Relaxed surfaces of LaSrAlTiO6 (P4mm)

Miller indices refer to the conventional cell with roughly a = 3.8 Å, c = 7.7 Å. A slab's termination, or an adsorbate's site, needn't be the most stable one. Unless it was free, the lattice is the bulk crystal's, which may come from another functional.

A (110) slab (4 Al, 4 La, 24 O, 4 Sr and 4 Ti atoms), relaxed in r2SCAN with the first 16 atoms held:
40
Lattice="5.4524 0 0 0 7.6941 0 0 0 26.5448" pbc="T T F"
O 2.726 0.025 11.909
La 0 0.121 11.909
Al 2.726 1.931 11.909
Sr 0 3.742 11.909
O 2.726 3.829 11.909
Ti 2.726 5.722 11.909
O 1.363 1.862 13.272
O 4.089 1.862 13.272
O 1.363 5.833 13.272
O 4.089 5.833 13.272
O 0 0.025 14.636
La 2.726 0.121 14.636
Al 0 1.931 14.636
Sr 2.726 3.742 14.636
O 0 3.829 14.636
Ti 0 5.722 14.636
O 1.674 5.836 8.146
O 3.791 1.813 8.152
Sr 2.734 3.774 9.121
O 5.423 3.823 9.113
O 5.431 0.012 9.176
La 2.748 0.114 9.157
Ti 0.235 5.742 9.175
Al 5.197 1.944 9.286
O 3.836 5.824 10.314
O 1.382 1.877 10.369
O 4.145 1.877 10.732
O 1.112 5.789 10.764
O 1.418 1.877 15.813
O 3.838 5.789 15.781
O 4.108 1.877 16.176
O 1.11 5.824 16.231
Al 2.471 1.944 17.259
O 2.705 0.012 17.369
La 0.022 0.114 17.387
Sr 0.008 3.774 17.423
O 2.696 3.823 17.432
Ti 2.961 5.742 17.37
O 1.065 1.813 18.393
O 4.4 5.836 18.399

A (110) slab (4 Al, 4 La, 24 O, 4 Sr and 4 Ti atoms), relaxed in r2SCAN with the first 20 atoms held:
40
Lattice="5.4524 0 0 0 7.6941 0 0 0 25.1817" pbc="T T F"
O 2.726 0.025 10.546
La 0 0.121 10.546
Al 2.726 1.931 10.546
Sr 0 3.742 10.546
O 2.726 3.829 10.546
Ti 2.726 5.722 10.546
O 1.363 1.862 11.909
O 4.089 1.862 11.909
O 1.363 5.833 11.909
O 4.089 5.833 11.909
O 0 0.025 13.272
La 2.726 0.121 13.272
Al 0 1.931 13.272
Sr 2.726 3.742 13.272
O 0 3.829 13.272
Ti 0 5.722 13.272
O 1.363 1.862 14.636
O 4.089 1.862 14.636
O 1.363 5.833 14.636
O 4.089 5.833 14.636
O 0 0.237 7.443
O 0 3.644 7.414
Ti 0 5.594 7.584
Al 0 1.919 7.982
Sr 2.726 3.841 7.963
La 2.726 7.592 7.977
O 1.356 5.832 8.963
O 4.096 5.832 8.963
O 1.409 1.907 9.058
O 4.043 1.907 9.058
O 2.726 0.005 15.771
O 2.726 3.804 15.913
Al 2.726 1.921 15.977
Ti 2.726 5.692 16.204
La 0 0.003 16.404
Sr 0 3.793 16.765
O 1.4 1.766 17.223
O 4.052 1.766 17.223
O 1.316 5.876 17.306
O 4.136 5.876 17.306

A (101) slab (6 Al, 6 La, 36 O, 6 Sr and 6 Ti atoms), relaxed in r2SCAN with the first 24 atoms held:
60
Lattice="7.7109 0 0 0 8.6061 0 0 0 26.0389" pbc="T T F"
Sr 0 1.619 11.267
Sr 3.855 1.619 11.267
O 1.928 6.038 11.325
O 5.783 6.038 11.325
O 0 7.68 12.148
O 3.855 7.68 12.148
O 1.928 3.488 12.204
O 5.783 3.488 12.204
Al 1.928 7.742 12.179
Al 5.783 7.742 12.179
O 1.928 0.832 13.029
O 5.783 0.832 13.029
La 0 5.26 13.091
La 3.855 5.26 13.091
Ti 1.928 2.525 13.877
Ti 5.783 2.525 13.877
O 0 2.624 13.927
O 3.855 2.624 13.927
O 1.928 6.816 13.871
O 5.783 6.816 13.871
Sr 0 8.498 14.714
Sr 3.855 8.498 14.714
O 1.928 4.311 14.772
O 5.783 4.311 14.772
Sr 0.074 3.32 8.046
O 5.795 7.777 8.178
O 0.475 0.727 8.281
O 3.724 0.682 8.708
O 6.032 5.148 8.745
O 1.721 5.395 8.761
Al 5.501 0.741 8.893
Al 2.026 0.962 9.007
O 5.908 2.429 9.362
La 7.623 7.03 9.447
O 1.906 2.616 9.581
La 4.006 6.826 9.552
Ti 5.798 4.256 10.274
Ti 1.935 4.409 10.326
O 3.882 4.401 10.442
O 1.912 8.511 10.437
O 5.77 0.051 10.544
O -0.001 4.221 10.544
O 0.029 5.995 15.565
O 3.869 6.011 15.57
Al 5.794 6.01 15.6
O 1.877 1.711 15.682
Al 1.955 6.05 15.673
O 5.545 1.791 15.978
La 3.794 3.559 16.446
O 5.826 7.69 16.424
La -0.001 3.874 16.647
O 2.177 7.781 16.682
Ti 1.797 0.896 17.309
O 1.999 5.01 17.257
O 5.699 4.96 17.258
Ti 5.983 0.594 17.411
O 0.02 1.248 17.742
O 2.937 1.95 18.07
Sr 4.017 6.651 18.074
O 5.012 0.156 18.745

A (001) slab (2 Al, 2 La, 12 O, 2 Sr and 2 Ti atoms), relaxed in r2SCAN with the first 10 atoms held:
20
Lattice="3.8554 0 0 0 3.8554 0 0 0 29.1346" pbc="T T F"
O 1.928 0 11.653
O 0 1.928 11.653
Al 1.928 1.928 11.723
Sr 0 0 13.534
O 1.928 1.928 13.621
Ti 1.928 1.928 15.514
O 1.928 0 15.625
O 0 1.928 15.625
O 1.928 1.928 17.511
La 0 0 17.607
O 1.928 0 7.952
O 0 1.928 7.952
Ti 1.928 1.928 7.999
O 1.928 1.928 9.821
La 0 0 9.915
O 1.928 0 19.305
O 0 1.928 19.305
Al 1.928 1.928 19.486
Sr 0 0 21.186
O 1.928 1.928 21.326

A (102) slab (4 Al, 4 La, 24 O, 4 Sr and 4 Ti atoms), relaxed in r2SCAN with the first 16 atoms held:
40
Lattice="3.8554 0 0 0 10.893 0 0 0 26.5903" pbc="T T F"
Sr 0 8.078 11.844
O 0 5.385 11.874
Al 1.928 5.434 11.923
Ti 1.928 10.841 11.884
O 0 0.027 11.962
La 0 2.791 12.003
O 1.928 4.02 13.236
O 1.928 1.359 13.297
O 1.928 6.775 13.266
O 1.928 9.555 13.324
O 0 2.656 14.597
Al 1.928 2.705 14.646
Sr 0 5.349 14.567
Ti 1.928 8.112 14.607
La 0 0.062 14.727
O 0 8.19 14.685
O 1.928 1.085 8.121
O 1.928 6.476 8.221
O 0 2.971 8.942
Sr 0 10.722 9.03
Ti 1.928 2.526 9.128
La 0 5.559 9.225
O 0 8.229 9.165
Al 1.928 7.934 9.312
O 1.928 9.624 10.393
O 1.928 4.148 10.461
O 1.928 1.525 10.689
O 1.928 6.879 10.739
O 1.928 9.712 15.799
O 1.928 4.178 15.877
O 1.928 1.41 16.122
O 1.928 7.012 16.208
Al 1.928 10.732 17.259
O 0 0.063 17.351
Sr 0 2.623 17.37
Ti 1.928 5.187 17.401
La 0 8.264 17.432
O 0 5.68 17.584
O 1.928 9.263 18.338
O 1.928 3.808 18.464
